Relaxed structures from a DFT study of these cases:
- a top Cr atom (originally bonded to 5 O) carrying 1 acac (the surface has 1 H on its O atoms) on bare Cr2O3(01-12)
- the reaction Cr(acac)* + Hacac(g) → Cr(acac)2* + H* (on O) at a top Cr atom (originally bonded to 5 O) on bare Cr2O3(01-12)
- a top Cr atom (originally bonded to 5 O) carrying 2 acac (the surface has 2 H on its O atoms) on bare Cr2O3(01-12)

They can include metastable forms and reference structures, such as a clean host or a free molecule. Learned potentials proposed many of the starting structures, and made any amorphous part.

A slab (C10Cr60H16O94), relaxed in r2SCAN+rVV10 with the first 40 atoms held:
180
Lattice="11.2224 0 0 0.7753 11.764 0 0 0 30" pbc="T T F"
O 6.699 0.381 6.001
O 8.781 2.297 6
O 2.366 2.734 6.001
O 4.447 4.649 6.001
O 9.254 5.087 6.001
O 11.336 7.002 6
O 4.92 7.439 6.001
O 7.002 9.354 6
O 11.809 9.793 6
O 2.668 11.708 6
Cr 8.528 0.431 6.454
Cr 0.94 1.505 6.454
Cr 4.194 2.784 6.455
Cr 7.828 3.858 6.454
Cr 11.083 5.137 6.454
Cr 3.494 6.21 6.454
Cr 6.749 7.489 6.454
Cr 10.383 8.564 6.454
Cr 2.415 9.842 6.454
Cr 6.048 10.916 6.454
O 10.481 0.625 7.013
O 4.371 0.895 7.015
O 6.147 2.977 7.014
O 11.26 3.249 7.014
O 1.813 5.33 7.013
O 6.926 5.601 7.015
O 8.702 7.683 7.013
O 2.592 7.954 7.014
O 4.368 10.035 7.013
O 9.481 10.307 7.014
Cr 6.224 1.165 7.738
Cr 9.699 2.325 7.737
Cr 1.89 3.519 7.738
Cr 5.364 4.678 7.737
Cr 8.779 5.871 7.738
Cr 1.031 7.031 7.737
Cr 4.445 8.223 7.737
Cr 7.92 9.383 7.737
Cr 11.334 10.577 7.737
Cr 3.585 11.736 7.737
O 8.145 1.102 8.207
O 1.711 1.549 8.206
O 3.81 3.455 8.206
O 8.599 3.901 8.207
O 10.699 5.806 8.205
O 4.264 6.256 8.209
O 6.367 8.162 8.207
O 11.155 8.611 8.206
O 2.033 10.515 8.205
O 6.822 10.961 8.207
O 5.56 1.51 9.576
O 10.351 1.96 9.576
O 1.225 3.866 9.572
O 6.017 4.311 9.574
O 8.114 6.217 9.575
O 1.689 6.659 9.559
O 3.784 8.572 9.576
O 8.577 9.015 9.574
O 10.67 10.925 9.578
O 4.243 11.37 9.574
Cr 8.822 0.723 9.996
Cr 1.029 1.913 10.001
Cr 4.485 3.082 10
Cr 7.914 4.269 10.001
Cr 11.383 5.442 10.006
Cr 3.572 6.626 10.012
Cr 7.043 7.785 10.005
Cr 10.475 8.969 10.009
Cr 2.71 10.134 9.997
Cr 6.14 11.313 10.002
O 1.13 0.086 10.695
O 2.901 2.166 10.687
O 8.013 2.437 10.691
O 9.789 4.52 10.689
O 3.679 4.79 10.689
O 5.457 6.871 10.694
O 10.558 7.136 10.666
O 1.126 9.232 10.687
O 6.247 9.494 10.7
O 8.017 11.576 10.693
Cr 2.999 0.34 11.374
Cr 6.427 1.522 11.37
Cr 9.888 2.703 11.372
Cr 2.09 3.889 11.376
Cr 5.546 5.051 11.38
Cr 8.992 6.233 11.386
Cr 1.201 7.406 11.395
Cr 4.657 8.571 11.399
Cr 8.132 9.741 11.382
Cr 11.548 10.916 11.394
O 4.901 0.287 11.811
O 9.692 0.74 11.804
O 0.561 2.652 11.803
O 5.358 3.088 11.805
O 7.448 5 11.807
O 1.023 5.453 11.819
O 3.115 7.369 11.824
O 7.916 7.796 11.809
O 10.031 9.684 11.833
O 3.581 10.152 11.801
O 0.52 7.754 13.113
O 2.314 0.693 13.188
O 7.106 1.14 13.177
O 9.198 3.051 13.192
O 2.784 3.459 13.156
O 4.842 5.407 13.173
O 9.661 5.856 13.188
O 5.33 8.213 13.192
O 7.434 10.108 13.178
O 0.994 10.578 13.197
Cr 9.035 1.079 13.574
Cr 1.232 2.284 13.623
Cr 4.686 3.446 13.625
Cr 8.103 4.628 13.624
Cr 7.237 8.146 13.639
Cr 2.902 10.49 13.596
Cr 6.324 11.654 13.627
Cr 0.438 5.919 13.677
Cr 3.706 6.997 13.696
Cr 10.78 9.274 13.675
O 10.86 1.402 14.299
O 4.748 1.613 14.338
O 0.448 4.003 14.335
O 2.258 5.943 14.309
O 7.3 6.324 14.335
O 4.768 10.766 14.346
O 9.863 11.062 14.342
O 6.548 3.68 14.35
O 9.133 8.414 14.385
O 3.023 8.748 14.45
Cr 3.102 0.711 14.933
Cr 6.618 1.793 14.897
Cr 10.061 3.155 14.903
Cr 2.408 4.172 14.89
Cr 5.635 5.441 14.907
Cr 9.193 6.521 14.906
Cr 8.224 10.137 14.917
Cr 4.956 8.885 14.995
Cr 11.71 11.312 15.003
O 8.527 1.859 15.442
O 2.127 2.257 15.383
O 4.233 4.193 15.385
O 9.004 4.646 15.378
O 4.705 6.983 15.385
O 6.826 8.902 15.399
O 2.408 11.189 15.411
O 7.238 11.713 15.394
O 11.009 6.489 15.483
O 11.646 9.431 15.451
H 11.423 7.342 15.697
H 8.881 1.181 16.059
Cr 2.198 9.337 16.136
H 0.267 2.862 16.614
O 10.374 0.308 16.778
O 1.983 7.536 16.822
O 4.124 9.321 16.849
H 9.826 2.783 17.365
H 3.081 4.84 17.419
C 10.882 2.525 17.477
H 1.34 5.297 17.456
C 11.098 1.034 17.555
C 2.706 6.913 17.636
H 6.601 8.843 17.664
C 4.526 8.567 17.846
C 2.324 5.485 17.888
O 1.683 10.003 17.958
H 11.279 3.067 18.334
C 3.85 7.451 18.279
C 5.834 8.965 18.437
C 0.816 0.563 18.458
H 5.814 10.027 18.693
C 1.955 10.982 18.695
H 2.321 5.247 18.954
H 1.251 1.297 19.125
H 4.311 6.857 19.058
H 6.087 8.372 19.314
H 3.007 9.653 20.005
C 2.714 10.7 19.97
H 3.601 11.335 20.027
H 2.097 10.937 20.839

A slab (C10Cr60H16O94), relaxed in r2SCAN+rVV10 with the first 40 atoms held:
180
Lattice="11.2224 0 0 0.7753 11.764 0 0 0 30" pbc="T T F"
O 6.699 0.381 6.001
O 8.781 2.297 6
O 2.366 2.734 6.001
O 4.447 4.649 6.001
O 9.254 5.087 6.001
O 11.336 7.002 6
O 4.92 7.439 6.001
O 7.002 9.354 6
O 11.809 9.793 6
O 2.668 11.708 6
Cr 8.528 0.431 6.454
Cr 0.94 1.505 6.454
Cr 4.194 2.784 6.455
Cr 7.828 3.858 6.454
Cr 11.083 5.137 6.454
Cr 3.494 6.21 6.454
Cr 6.749 7.489 6.454
Cr 10.383 8.564 6.454
Cr 2.415 9.842 6.454
Cr 6.048 10.916 6.454
O 10.481 0.625 7.013
O 4.371 0.895 7.015
O 6.147 2.977 7.014
O 11.26 3.249 7.014
O 1.813 5.33 7.013
O 6.926 5.601 7.015
O 8.702 7.683 7.013
O 2.592 7.954 7.014
O 4.368 10.035 7.013
O 9.481 10.307 7.014
Cr 6.224 1.165 7.738
Cr 9.699 2.325 7.737
Cr 1.89 3.519 7.738
Cr 5.364 4.678 7.737
Cr 8.779 5.871 7.738
Cr 1.031 7.031 7.737
Cr 4.445 8.223 7.737
Cr 7.92 9.383 7.737
Cr 11.334 10.577 7.737
Cr 3.585 11.736 7.737
O 8.146 1.102 8.207
O 1.711 1.55 8.209
O 3.811 3.456 8.207
O 8.6 3.902 8.207
O 10.701 5.804 8.207
O 4.265 6.255 8.21
O 6.366 8.161 8.206
O 11.157 8.61 8.203
O 2.032 10.515 8.204
O 6.822 10.961 8.206
O 5.561 1.516 9.573
O 10.357 1.958 9.573
O 1.227 3.866 9.58
O 6.018 4.315 9.577
O 8.117 6.218 9.578
O 1.695 6.65 9.556
O 3.784 8.571 9.577
O 8.576 9.02 9.571
O 10.672 10.928 9.576
O 4.243 11.372 9.572
Cr 8.824 0.728 10.002
Cr 1.03 1.916 10.005
Cr 4.488 3.086 10.003
Cr 7.917 4.27 10.003
Cr 11.382 5.438 10.006
Cr 3.577 6.624 10.015
Cr 7.046 7.789 10.002
Cr 10.473 8.97 9.994
Cr 2.712 10.135 9.993
Cr 6.14 11.322 10.001
O 1.134 0.088 10.691
O 2.903 2.169 10.69
O 8.02 2.441 10.69
O 9.793 4.519 10.692
O 3.68 4.792 10.698
O 5.461 6.871 10.695
O 10.562 7.138 10.659
O 1.126 9.232 10.68
O 6.243 9.498 10.697
O 8.015 11.58 10.693
Cr 3.007 0.344 11.372
Cr 6.432 1.527 11.371
Cr 9.897 2.693 11.373
Cr 2.092 3.883 11.386
Cr 5.549 5.052 11.388
Cr 8.997 6.234 11.384
Cr 1.211 7.403 11.376
Cr 4.66 8.568 11.398
Cr 8.112 9.752 11.389
Cr 11.552 10.932 11.379
O 4.903 0.295 11.804
O 9.697 0.74 11.812
O 0.566 2.648 11.826
O 5.358 3.092 11.811
O 7.456 4.999 11.813
O 1.025 5.451 11.833
O 3.118 7.367 11.836
O 7.921 7.8 11.801
O 10.024 9.697 11.81
O 3.586 10.151 11.792
O 0.513 7.753 13.082
O 2.308 0.696 13.186
O 7.117 1.152 13.167
O 9.209 3.049 13.172
O 2.776 3.45 13.167
O 4.839 5.412 13.182
O 9.678 5.857 13.192
O 5.334 8.206 13.188
O 7.454 10.115 13.193
O 0.993 10.574 13.192
Cr 9.021 1.084 13.632
Cr 4.694 3.442 13.638
Cr 8.112 4.622 13.625
Cr 7.251 8.177 13.628
Cr 10.739 9.269 13.564
Cr 2.918 10.489 13.582
Cr 6.356 11.668 13.628
Cr 1.222 2.283 13.665
Cr 0.445 5.921 13.671
Cr 3.715 6.997 13.716
O 4.764 1.619 14.347
O 6.551 3.703 14.346
O 2.251 5.953 14.346
O 7.31 6.33 14.314
O 9.15 8.406 14.334
O 4.779 10.768 14.315
O 9.891 11.017 14.315
O 10.875 1.348 14.387
O 0.445 4.016 14.42
O 3.053 8.755 14.483
Cr 3.148 0.718 14.903
Cr 6.721 1.813 14.918
Cr 9.978 3.118 14.914
Cr 2.417 4.164 14.895
Cr 5.643 5.449 14.912
Cr 9.166 6.531 14.889
Cr 4.998 8.897 14.977
Cr 8.264 10.151 15.027
Cr 11.688 11.275 14.976
O 8.549 1.88 15.382
O 2.159 2.248 15.396
O 4.239 4.209 15.4
O 9.012 4.672 15.402
O 4.719 6.999 15.404
O 6.842 8.882 15.392
O 11.732 9.245 15.432
O 2.397 11.17 15.376
O 7.237 11.723 15.373
O 11.02 6.707 15.478
H 11.434 8.304 15.608
H 11.353 6.154 16.191
Cr 2.341 9.378 16.192
O 4.219 9.485 16.832
O 9.036 9.915 16.841
H 9.538 0.471 16.992
O 2.156 7.629 17.052
H 1.224 1.474 17.182
C 10.906 11.34 17.185
C 10.136 10.134 17.396
H 3.238 5.052 17.503
H 6.757 9.186 17.628
C 0.992 11.453 17.721
O 1.756 10.439 17.847
C 2.963 7.099 17.87
H 11.147 8.33 17.918
C 4.697 8.853 17.878
C 0.766 1.031 18.08
H 1.629 5.448 18.159
C 2.694 5.672 18.23
H 11.212 1.707 18.439
C 4.1 7.734 18.415
C 10.547 9.1 18.409
C 5.989 9.379 18.386
H 5.929 10.464 18.492
H 1.55 0.915 18.827
H 9.638 8.633 18.788
H 3.063 5.415 19.222
H 4.619 7.228 19.218
H 11.15 9.507 19.216
H 6.272 8.919 19.331

A slab (C10Cr60H16O94), relaxed in r2SCAN+rVV10 with the first 40 atoms held:
180
Lattice="11.2224 0 0 0.7753 11.764 0 0 0 30" pbc="T T F"
O 6.699 0.381 6.001
O 8.781 2.297 6
O 2.366 2.734 6.001
O 4.447 4.649 6.001
O 9.254 5.087 6.001
O 11.336 7.002 6
O 4.92 7.439 6.001
O 7.002 9.354 6
O 11.809 9.793 6
O 2.668 11.708 6
Cr 8.528 0.431 6.454
Cr 0.94 1.505 6.454
Cr 4.194 2.784 6.455
Cr 7.828 3.858 6.454
Cr 11.083 5.137 6.454
Cr 3.494 6.21 6.454
Cr 6.749 7.489 6.454
Cr 10.383 8.564 6.454
Cr 2.415 9.842 6.454
Cr 6.048 10.916 6.454
O 10.481 0.625 7.013
O 4.371 0.895 7.015
O 6.147 2.977 7.014
O 11.26 3.249 7.014
O 1.813 5.33 7.013
O 6.926 5.601 7.015
O 8.702 7.683 7.013
O 2.592 7.954 7.014
O 4.368 10.035 7.013
O 9.481 10.307 7.014
Cr 6.224 1.165 7.738
Cr 9.699 2.325 7.737
Cr 1.89 3.519 7.738
Cr 5.364 4.678 7.737
Cr 8.779 5.871 7.738
Cr 1.031 7.031 7.737
Cr 4.445 8.223 7.737
Cr 7.92 9.383 7.737
Cr 11.334 10.577 7.737
Cr 3.585 11.736 7.737
O 8.145 1.101 8.206
O 1.712 1.548 8.206
O 3.81 3.456 8.206
O 8.6 3.902 8.206
O 10.7 5.806 8.206
O 4.263 6.257 8.211
O 6.367 8.161 8.208
O 11.155 8.611 8.207
O 2.032 10.514 8.207
O 6.821 10.959 8.206
O 5.556 1.512 9.57
O 10.355 1.955 9.569
O 1.225 3.866 9.572
O 6.016 4.313 9.573
O 8.115 6.219 9.575
O 1.688 6.661 9.564
O 3.784 8.573 9.578
O 8.579 9.014 9.574
O 10.675 10.921 9.586
O 4.239 11.369 9.574
Cr 8.826 0.723 9.999
Cr 1.029 1.913 10.001
Cr 4.485 3.084 10
Cr 7.915 4.268 9.999
Cr 11.382 5.44 10.006
Cr 3.571 6.627 10.014
Cr 7.044 7.784 10.004
Cr 10.479 8.966 10.005
Cr 2.708 10.134 10
Cr 6.138 11.319 10
O 1.129 0.085 10.697
O 2.901 2.166 10.686
O 8.016 2.437 10.684
O 9.79 4.519 10.687
O 3.679 4.793 10.689
O 5.458 6.873 10.695
O 10.561 7.138 10.67
O 1.125 9.229 10.695
O 6.247 9.496 10.697
O 8.014 11.574 10.689
Cr 3.001 0.342 11.374
Cr 6.428 1.526 11.365
Cr 9.892 2.694 11.369
Cr 2.092 3.886 11.375
Cr 5.546 5.052 11.381
Cr 8.993 6.229 11.384
Cr 1.201 7.402 11.404
Cr 4.658 8.571 11.398
Cr 8.122 9.744 11.377
Cr 11.553 10.924 11.398
O 4.898 0.295 11.806
O 9.692 0.735 11.802
O 0.565 2.65 11.804
O 5.357 3.091 11.804
O 7.449 5.002 11.803
O 1.024 5.449 11.82
O 3.116 7.371 11.835
O 7.919 7.798 11.813
O 10.028 9.685 11.836
O 3.582 10.151 11.804
O 11.729 7.747 13.127
O 2.315 0.689 13.189
O 7.1 1.147 13.16
O 9.2 3.059 13.162
O 2.784 3.461 13.155
O 4.839 5.417 13.173
O 9.67 5.851 13.186
O 5.335 8.212 13.191
O 7.434 10.113 13.172
O 0.994 10.557 13.221
Cr 9.012 1.093 13.615
Cr 1.232 2.293 13.627
Cr 4.688 3.444 13.63
Cr 8.106 4.621 13.617
Cr 7.245 8.151 13.641
Cr 10.73 9.265 13.612
Cr 2.919 10.495 13.601
Cr 6.331 11.684 13.629
Cr 0.432 5.881 13.676
Cr 3.708 6.996 13.706
O 10.871 1.389 14.298
O 4.754 1.621 14.346
O 6.542 3.701 14.335
O 2.254 5.948 14.318
O 7.314 6.333 14.334
O 4.777 10.768 14.341
O 9.889 11.031 14.341
O 0.447 3.982 14.356
O 9.146 8.415 14.399
O 3.025 8.762 14.49
Cr 3.133 0.731 14.921
Cr 6.713 1.824 14.904
Cr 9.983 3.108 14.921
Cr 2.401 4.17 14.888
Cr 5.643 5.443 14.903
Cr 9.203 6.501 14.906
Cr 8.212 10.171 14.911
Cr 4.983 8.889 14.982
Cr 11.723 11.372 14.974
O 8.531 1.881 15.347
O 2.14 2.256 15.385
O 4.234 4.206 15.385
O 8.976 4.649 15.379
O 4.717 6.993 15.39
O 6.839 8.911 15.401
O 2.42 11.186 15.419
O 7.244 11.72 15.377
O 11.027 6.415 15.507
O 11.649 9.389 15.54
H 11.572 7.178 15.735
Cr 2.327 9.372 16.212
H 11.06 9.37 16.307
H 0.321 2.651 16.615
O 10.546 0.067 16.828
O 2.062 7.559 16.853
O 4.196 9.352 16.868
H 9.812 2.518 17.201
C 10.868 2.349 17.438
H 3.152 4.868 17.367
H 1.416 5.307 17.524
C 11.108 0.876 17.628
H 6.684 8.79 17.635
C 2.794 6.924 17.656
C 2.423 5.495 17.901
C 4.611 8.583 17.854
O 1.752 9.93 18.035
H 11.148 2.944 18.306
C 3.943 7.463 18.287
C 5.934 8.971 18.414
H 5.955 10.044 18.615
C 0.703 0.442 18.677
C 1.929 10.892 18.848
H 2.491 5.232 18.958
H 4.417 6.865 19.054
H 6.179 8.409 19.312
H 1.012 1.173 19.413
H 3.74 10.362 19.834
C 2.697 10.551 20.097
H 2.306 9.621 20.512
H 2.657 11.341 20.845
